Relaxed structures: amorphous Al63Y24Hf13 oxide

A learned potential made each cell by melting and quenching, and DFT then relaxed it at 0 K.

A cell of the glass, with its volume free (Al25Hf5O61Y9), relaxed in r2SCAN+rVV10:
100
Lattice="10.573 0 0 0 10.573 0 0 0 10.573" pbc="T T T"
O 0.683 9.055 0.099
O 2.741 3.742 0.286
O 7.446 2.314 0.65
Al 6.116 5.753 0.625
O 7.665 4.941 0.834
O 5.393 7.308 0.774
Y 1.111 2.403 0.934
O 10.041 0.812 1.025
O 3.48 9.204 0.962
O 4.966 2.64 1.241
Y 9.983 7.667 1.292
Al 1.837 9.71 1.345
O 7.045 10.415 1.543
Al 3.673 4.068 1.749
Al 8.491 0.996 1.82
O 5.263 4.965 2
Y 4.627 0.42 2.103
O 2.28 0.703 2.124
O 2.704 5.651 2.306
Hf 6.732 3.407 2.399
O 0.535 3.69 2.621
O 1.116 8.701 2.646
O 8.601 2.602 2.728
O 8.143 7.823 2.776
O 10.198 6.139 2.9
Y 4.482 6.923 2.909
Al 1.151 5.271 3.038
O 5.471 8.93 2.976
Al 7.266 9.35 3.065
O 3.137 3.163 3.181
O 8.725 10.475 3.302
O 6.039 1.962 3.538
O 7.356 5.015 3.629
Al 9.934 3.083 3.743
Al 8.581 6.36 3.658
O 4.126 0.217 4.23
Y 2.221 1.267 4.33
Al 1.625 8.636 4.304
O 0.044 1.627 4.416
O 3.341 8.1 4.403
Al 3.154 4.18 4.623
O 4.551 5.194 4.614
Al 4.886 9.247 4.667
Al 9.299 0.562 4.812
O 1.63 5.139 4.789
O 6.703 9.927 4.821
Al 6.462 1.138 5.027
Al 6.249 5.393 4.99
O 6.241 7.139 5.009
O 9.636 4.103 5.118
O 8.942 6.694 5.339
O 8.071 1.795 5.384
O 1.401 10.028 5.368
O 0.918 7.616 5.559
O 3.062 2.885 5.773
Hf 0.036 5.793 6.105
O 9.34 9.983 6.161
O 6.917 4.316 6.275
Y 7.671 8.238 6.33
Al 8.52 3.358 6.351
O 4.736 8.928 6.413
O 5.529 1.345 6.485
Y 3.173 7.31 6.562
Al 0.484 9.149 6.799
Al 4.098 2.219 6.943
O 4.463 5.791 7.437
O 9.568 4.659 7.523
O 9.191 2.145 7.579
O 1.51 5.928 7.648
O 9.84 7.875 7.634
Al 8.923 0.345 7.746
O 3.295 0.803 7.66
O 7.163 10.017 7.729
Hf 5.097 10.262 7.82
O 1.873 8.555 7.86
O 0.295 0.078 8.01
Hf 6.204 5.125 8.047
O 1.425 2.873 8.216
O 7.459 6.661 8.161
O 4.597 3.215 8.272
Al 1.723 1.115 8.358
Al 10.309 3.307 8.387
Y 2.98 4.731 8.935
O 7.288 3.575 8.998
Al 9.043 7.047 8.983
Al 1.29 7.283 8.969
O 5.02 8.752 9.133
O 8.848 10.542 9.478
O 5.516 0.723 9.63
O 2.833 6.877 9.804
Hf 5.684 2.621 9.935
O 5.29 4.933 9.902
O 10.51 6.552 9.884
Al 10.515 10.542 10.042
O 1.566 0.821 10.061
O 10.025 3.383 10.12
Y 7.018 9.462 10.102
Al 8.355 3.642 10.429
O 8.335 7.83 10.4
Al 4.056 8.001 10.379

A cell of the glass, with its volume free (Al24Hf5O61Y10), relaxed in r2SCAN+rVV10:
100
Lattice="10.5319 0 0 0 10.5319 0 0 0 10.5319" pbc="T T T"
O 0.127 7.332 0.044
O 4.218 8.512 0.256
O 1.218 1.712 0.411
O 3.81 3.036 0.381
O 5.82 1.179 0.498
Al 7.726 9.618 0.532
O 6.178 6.835 0.567
Al 2.938 1.506 0.694
O 7.436 3.481 0.66
Y 5.439 4.685 0.729
Al 4.833 10.204 0.839
O 8.559 0.668 0.906
Al 0.177 3.205 0.99
O 9.782 4.856 1.126
Al 7.228 1.817 1.247
Al 3.518 7.084 1.218
O 1.683 4.127 1.313
O 8.576 8.602 1.726
O 6.261 9.453 1.674
O 3.417 0.305 1.931
O 2.299 7.989 2.066
Y 0.005 7.612 2.272
O 0.561 9.923 2.329
O 3.634 5.588 2.417
Hf 6.827 7.574 2.447
O 10.052 2.486 2.472
O 6.407 5.372 2.559
Al 2.276 9.667 2.638
Y 8.336 4.352 2.794
Al 2.097 4.811 2.865
O 7.362 2.002 2.982
O 8.529 6.587 3.313
Y 9.232 10.456 3.255
O 5.072 7.539 3.515
O 0.944 5.989 3.607
Al 0.267 2.583 4.038
O 4.579 3.172 4.002
O 1.673 3.61 4.108
Y 5.051 5.278 4.246
O 7.566 8.982 4.235
O 2.955 9.601 4.288
O 10.07 8.574 4.448
Hf 6.212 2.303 4.637
O 9.735 3.865 4.731
Al 3.975 8.232 4.726
O 0.023 1.046 4.848
O 7.12 4.17 4.808
Al 8.657 7.505 4.838
O 5.573 0.437 4.924
Al 0.438 5.123 5.067
Al 6.528 9.631 5.5
O 2.968 7.093 5.611
Y 3.474 0.952 5.683
O 7.982 1.927 5.828
O 9.768 6.279 5.867
Al 8.466 3.664 5.987
Y 0.998 7.986 5.995
O 5.22 8.562 5.955
O 7.418 7.089 6.056
Al 0.547 0.732 6.519
O 1.412 4.992 6.554
O 5.058 5.665 6.631
O 5.351 2.762 6.657
O 1.677 9.956 6.651
O 1.696 2.036 6.764
Al 5.835 7.261 6.997
O 7.502 9.955 7.005
O 7.598 4.669 7.236
Al 8.177 1.046 7.303
Al 5.866 4.281 7.309
O 9.609 3.373 7.396
Al 8.534 6.394 7.411
O 4.235 0.373 7.494
O 9.864 0.721 7.82
Hf 1.03 3.57 7.833
Y 3.049 6.043 7.833
O 9.456 8.003 7.789
O 1.571 7.644 8.184
O 4.556 7.656 8.318
O 7.012 7.28 8.403
Al 7.93 8.873 8.409
O 3.049 3.775 8.55
O 7.416 1.856 8.636
Y 3.037 9.46 8.574
Y 5.009 1.895 8.897
O 9.035 5.566 9.001
O 5.966 4.124 9.085
Al 0.142 8.353 9.135
Hf 8.132 3.696 9.16
O 1.095 4.866 9.471
O 1.034 9.867 9.525
O 6.61 9.362 9.646
Al 5.646 7.843 9.743
O 9.055 9.447 9.721
O 9.832 2.756 9.945
O 3.679 0.459 10.014
Hf 10.176 0.679 9.969
Al 10.269 5.705 10.216
Al 2.645 4.301 10.293
O 3.532 5.868 10.376

A cell of the glass, with its volume free (Al25Hf5O61Y9), relaxed in r2SCAN+rVV10:
100
Lattice="10.6148 0 0 0 10.6148 0 0 0 10.6148" pbc="T T T"
O 7.45 8.102 0.249
Y 2.383 3.654 0.277
O 9.1 4.777 0.258
O 5.812 0.061 0.924
O 6.635 3.685 0.864
O 10.087 7.496 0.867
Al 2.648 9.195 0.951
Al 8.406 3.153 1.069
O 1.194 5.416 1.066
O 5.953 6.293 1.3
O 2.653 7.424 1.357
O 8.888 10.034 1.54
O 1.165 9.678 1.709
O 3.881 4.662 1.83
Al 10.225 8.981 1.836
Al 7.05 7.535 1.885
Hf 9.862 5.672 2.001
Al 5.573 4.205 2.248
O 7.806 1.946 2.342
O 1.818 2.8 2.267
O 9.609 3.72 2.38
O 3.562 9.855 2.443
Al 5.31 10.02 2.48
Hf 2.585 5.929 2.657
Al 8.833 0.61 2.785
O 5.07 2.481 2.773
O 8.243 6.581 2.752
O 6.351 8.688 2.995
Al 0.312 2.9 3.189
O 10.356 1.239 3.314
O 0.687 5.654 3.509
Y 3.259 1.705 3.559
O 10.297 8.818 3.587
Y 1.861 9.236 3.842
O 6.456 4.179 3.866
O 5.459 0.262 4.026
Hf 6.623 1.998 4.042
O 2.787 7.283 4.071
O 7.963 0.264 4.279
Y 6.999 6.375 4.736
O 4.722 5.861 4.82
O 0.389 3.361 4.908
Al 6.72 9.506 4.877
O 3.258 3.276 5.025
O 1.813 0.612 5.113
O 7.988 8.228 5.125
O 9.022 5.33 5.202
Al 0.151 5.551 5.224
Al 9.655 8.524 5.201
Al 3.964 7.416 5.403
Y 10.018 1.277 5.509
O 5.57 8.159 5.572
O 0.206 7.334 5.726
O 3.21 9.111 5.746
Hf 4.88 4.134 5.807
O 5.692 2.263 5.941
O 8.173 2.483 5.876
Al 8.459 4.148 6.298
O 9.778 9.897 6.268
Al 2.285 10.334 6.545
O 6.564 10.296 6.528
O 6.812 4.934 6.645
Y 1.852 3.293 6.743
O 1 5.19 6.735
O 3.532 7.028 7.134
Hf 6.929 1.41 7.397
O 0.367 1.837 7.391
O 3.889 4.393 7.489
Y 4.952 9.155 7.544
Y 1.356 7.165 7.605
O 1.15 9.436 7.606
O 3.239 0.148 7.939
O 8.953 4.306 8.005
Al 10.049 10.067 8.027
O 8.744 0.834 8.226
Al 7.201 4.846 8.404
Al 4.091 5.983 8.514
O 6.723 3.071 8.682
O 5.911 0.387 8.966
Al 10.207 1.867 9.107
O 5.062 7.559 9.114
O 9.15 8.953 9.051
O 7.731 6.353 9.174
Al 1.973 10.125 9.163
O 10.591 6.434 9.299
Al 10.037 4.73 9.356
O 5.54 5.149 9.39
O 0.415 0.324 9.458
O 0.598 3.399 9.498
O 2.636 5.772 9.52
Al 9.017 7.435 9.897
O 1.885 8.454 9.871
Al 5.681 3.478 10.026
Al 6.234 6.766 10.182
Al 4.729 0.713 10.285
O 4.287 2.461 10.277
Y 7.847 10.472 10.278
O 8.978 1.983 10.483
Al 1.555 6.813 10.542
O 3.203 10.492 10.471

A cell of the glass, with its volume free (Al24Hf5O61Y10), relaxed in r2SCAN+rVV10:
100
Lattice="10.5071 0 0 0 10.5071 0 0 0 10.5071" pbc="T T T"
Al 3.56 4.339 0.023
Al 3.403 9.651 0.128
Al 1.342 3.29 0.363
Y 5.383 7.336 0.386
Y 8.581 4.252 0.472
Al 5.707 2.134 0.647
Y 0.137 0.087 0.843
O 3.248 8.107 0.934
O 2.345 0.174 1.016
O 4.509 5.338 1.146
O 0.392 8.379 1.145
O 8.433 9.945 1.205
O 6.968 6.044 1.34
O 3.016 3.253 1.463
O 0.774 2.175 1.605
O 6.664 3.323 1.576
O 9.809 5.807 1.615
Y 8.552 7.562 1.638
O 4.649 1.117 1.709
Al 2.825 1.556 2.028
Al 5.941 4.878 2.078
Al 1.877 8.013 2.101
O 6.193 8.843 2.374
O 1.788 6.356 2.583
Al 5.515 10.483 2.783
Al 8.297 0.03 2.886
O 8.959 3.254 2.929
O 9.964 0.595 3.003
O 6.919 1.092 3.068
Al 0.015 2.371 3.227
Y 3.251 5.019 3.249
Al 7.228 2.874 3.358
O 4.673 6.803 3.512
O 1.819 8.888 3.616
O 2.301 1.423 3.705
O 5.721 4.099 3.652
Y 0.01 5.626 3.692
Al 6.238 7.593 3.729
O 1.296 3.849 3.813
O 7.812 6.757 3.77
O 4.551 10.226 4.167
O 8.312 9.493 4.282
Y 0.054 9.728 4.752
Y 3.504 8.204 4.971
O 10.411 2.182 5.065
O 7.319 3.012 5.171
O 9.913 7.368 5.229
Hf 2.063 2.556 5.299
O 1.904 6.353 5.333
O 6.047 8.228 5.346
O 3.756 4.352 5.407
Al 5.736 4.113 5.531
O 9.309 4.886 5.531
Al 8.244 6.325 5.523
Al 4.779 0.502 5.702
Al 9.021 3.169 5.724
O 3.891 1.948 6.035
O 6.529 5.649 5.961
O 6.449 0.599 6.227
Hf 7.477 9.432 6.294
Al 0.711 7.212 6.387
O 1.418 8.826 6.42
O 3.86 9.811 6.642
O 9.434 10.001 6.598
O 4.151 6.932 6.802
O 1.642 1.076 6.985
Hf 2.832 5.478 6.967
Al 5.928 7.082 6.99
O 7.935 7.376 7.029
O 1.835 3.575 7.165
O 5.573 3.49 7.299
O 9.147 2.547 7.381
Al 2.247 9.994 7.379
O 6.001 8.74 7.759
O 1.212 6.38 7.854
Hf 3.747 2.575 8.084
Y 7.109 1.876 8.18
Hf 0.435 2.315 8.268
Al 4.719 9.741 8.334
Al 9.57 9.821 8.316
O 4.868 0.996 8.398
O 7.888 10.25 8.595
Al 5.825 4.564 8.74
O 3.887 4.81 8.698
O 6.203 6.305 8.744
Al 8.11 7.203 8.85
O 9.747 8.213 8.888
O 2.936 9.545 8.935
O 0.078 0.474 9.141
O 7.256 3.754 9.323
O 2.232 2.431 9.49
O 8.991 5.927 9.643
O 10.301 3.256 9.937
O 4.83 3.127 9.975
Y 0.489 6.605 10.013
O 7.393 8.138 10.249
O 5.165 9.534 10.179
Al 7.174 9.93 10.257
O 6.885 1.16 10.388
O 1.878 4.943 10.489

A cell of the glass, with its volume free (Al25Hf5O61Y9), relaxed in r2SCAN+rVV10:
100
Lattice="10.5701 0 0 0 10.5701 0 0 0 10.5701" pbc="T T T"
Hf 6.576 0.343 0.019
O 4.64 0.625 0.038
Al 6.183 5.185 0.09
Y 2.688 6.18 0.076
O 6.34 6.957 0.24
O 0.287 5.798 0.316
Al 8.03 7.622 0.274
O 9.558 8.541 0.325
O 1.479 8.049 0.387
O 4.569 4.786 0.583
O 9.817 2.846 0.793
O 2.111 3.97 0.759
O 7.608 4.388 0.784
O 3.965 8.182 1.045
Al 0.408 4.194 1.072
O 7.14 9.19 1.089
Al 10.488 7.288 1.183
O 2.537 0.124 1.531
O 7.565 1.475 1.621
O 8.578 6.84 1.853
Hf 5.663 8.079 2.015
Al 9.263 1.821 2.138
Y 2.374 8.704 2.49
O 2.579 6.3 2.631
Hf 7.648 5.051 2.735
O 10.076 0.413 2.849
O 5.093 0.832 2.79
Al 3.328 1.007 2.786
Y 4.088 4.626 2.809
O 0.181 4.668 2.793
O 6.11 3.653 2.937
O 6.022 6.307 2.858
O 0.341 7.623 2.905
Al 6.509 1.985 2.968
Y 8.794 9.01 3.063
O 3.139 2.695 3.285
O 8.709 3.089 3.287
Al 1.056 6.054 3.484
O 4.319 8.813 3.601
O 6.695 8.959 3.658
Al 5.61 10.285 4.142
O 2.505 0.483 4.294
O 6.952 1.038 4.36
Al 0.315 0.509 4.498
O 8.603 5.479 4.459
O 0.658 2.29 4.597
Hf 9.946 3.908 4.684
O 4.611 5.283 4.715
Al 2.414 2.261 4.925
O 8.868 8.115 5.001
O 0.902 5.411 5.132
Y 5.225 7.309 5.155
O 9.319 0.127 5.338
O 0.905 9.605 5.416
O 4.803 0.07 5.656
Al 8.031 1.29 5.682
Al 8.81 6.58 5.881
O 8.929 2.759 6.031
O 3.186 3.396 6.036
Al 9.895 9.053 6.121
Al 4.649 4.416 6.195
O 3.159 8.01 6.165
Hf 2.927 10 6.243
O 2.015 1.32 6.698
O 5.975 3.42 6.715
O 6.001 8.601 6.671
O 10.339 7.279 6.778
O 9.515 5.014 6.903
Al 0.671 5.605 6.93
O 7.382 6.329 6.863
O 7.25 0.716 7.147
O 4.552 5.964 7.127
Al 5.739 10.225 7.298
O 0.947 3.79 7.476
Al 9.807 3.169 7.583
Al 3.225 6.992 7.588
Al 2.515 2.882 7.661
O 9.34 9.414 7.8
O 4.057 10.281 7.949
O 10.037 1.416 7.967
Al 1.074 0.788 8.174
Al 8.127 5.344 8.211
O 1.72 6.31 8.201
Al 8.588 0.333 8.285
Al 5.767 3.432 8.411
Y 6.112 7.395 8.418
O 1.49 9.673 8.358
O 3.971 3.467 8.557
O 8.722 3.741 8.868
O 6.426 5.038 8.931
Y 0.022 8.001 8.941
O 6.535 9.696 9.001
O 3.868 7.591 9.099
O 2.067 1.822 9.167
O 8.452 6.813 9.253
O 8.347 1.067 9.846
O 6.32 2.54 9.847
Y 3.207 9.632 9.956
Al 8.167 2.874 10.35
Y 3.601 2.6 10.512

A cell of the glass, with its volume free (Al25Hf5O61Y9), relaxed in r2SCAN+rVV10:
100
Lattice="10.6281 0 0 0 10.6281 0 0 0 10.6281" pbc="T T T"
O 8.366 1.584 0.039
Al 10.046 2 0.017
Al 3.275 5.934 0.02
Al 0.883 6.927 0.006
O 4.054 9.111 0.252
O 3.46 2.904 0.387
Hf 5.379 3.583 0.366
Y 4.32 0.654 0.476
O 1.659 5.321 0.54
Al 1.834 3.51 0.849
O 6.36 7.423 0.83
O 8.869 9.194 0.839
O 10.021 6.814 1.006
O 1.484 8.413 0.993
O 0.622 2.242 1.191
Hf 7.692 0.165 1.26
O 6.073 1.977 1.414
O 3.672 6.677 1.558
Al 3.206 8.361 1.596
O 8.079 5.151 1.653
O 5.281 4.614 2.084
Al 9.637 5.71 2.324
Hf 6.424 6.232 2.442
O 3.84 1.034 2.632
O 2.297 3.57 2.608
Y 10.394 9.084 2.586
O 6.321 10.488 2.707
O 9.082 0.4 2.785
Al 5.487 1.438 3.017
O 1.307 10.557 2.967
O 10.476 4.392 3.056
O 3.693 9.057 3.097
Y 3.441 5.165 3.286
Y 0.811 2.121 3.351
O 7.493 7.607 3.521
O 9.875 6.737 3.805
Al 2.934 10.585 3.804
O 4.967 6.733 4.057
Y 5.711 8.988 4.114
O 6.129 2.254 4.396
O 1.854 6.303 4.443
Al 8.926 0.38 4.549
O 7.006 5.095 4.484
Al 0.373 5.303 4.502
O 9.965 9.598 4.835
O 2.442 1.423 4.948
O 9.694 1.894 5.029
O 4.708 0.084 5.138
O 4.18 4.035 5.131
Hf 8.241 6.557 5.129
O 2.284 9.303 5.229
O 7.431 10.444 5.31
O 1.162 3.758 5.365
Al 6.028 3.778 5.49
Al 2.276 7.533 5.598
Al 2.808 3.019 5.685
O 9.579 4.98 5.653
Al 6.163 1.013 5.799
Al 5.202 6.471 5.805
Al 0.648 9.47 5.936
Al 10.113 3.311 5.952
O 6.408 7.812 6.039
O 3.646 6.962 6.575
O 0.785 7.786 6.56
O 6.581 2.52 6.742
O 5.969 5.215 6.769
Y 3.307 0.273 6.913
O 8.795 7.528 6.912
O 0.814 0.045 7.165
O 3.168 2.494 7.314
Hf 7.416 9.236 7.307
O 5.906 10.618 7.442
O 10.165 2.742 7.623
O 8.616 0.193 7.752
Al 10.307 7.07 7.755
Al 10.177 0.955 7.91
O 2.785 9.127 7.966
O 0.266 5.521 8.127
Al 3.5 7.625 8.254
Y 6.963 1.623 8.753
Al 0.268 3.971 8.763
Y 6.418 5.953 8.758
O 5.116 7.712 8.837
Al 3.198 2.484 9.106
O 7.478 8.448 9.165
O 2.894 0.743 9.378
O 5.026 2.213 9.389
O 10.466 7.941 9.361
O 1.685 3.336 9.482
O 2.436 7.022 9.528
O 0.026 0.768 9.575
Y 1.515 9.744 9.587
O 8.421 6.17 9.664
O 7.028 3.952 9.831
O 4.603 5.164 9.867
O 9.809 3.729 10.153
Al 5.777 8.638 10.243
Al 8.821 7.814 10.307
O 6.29 10.367 10.411
Al 8.432 4.698 10.576
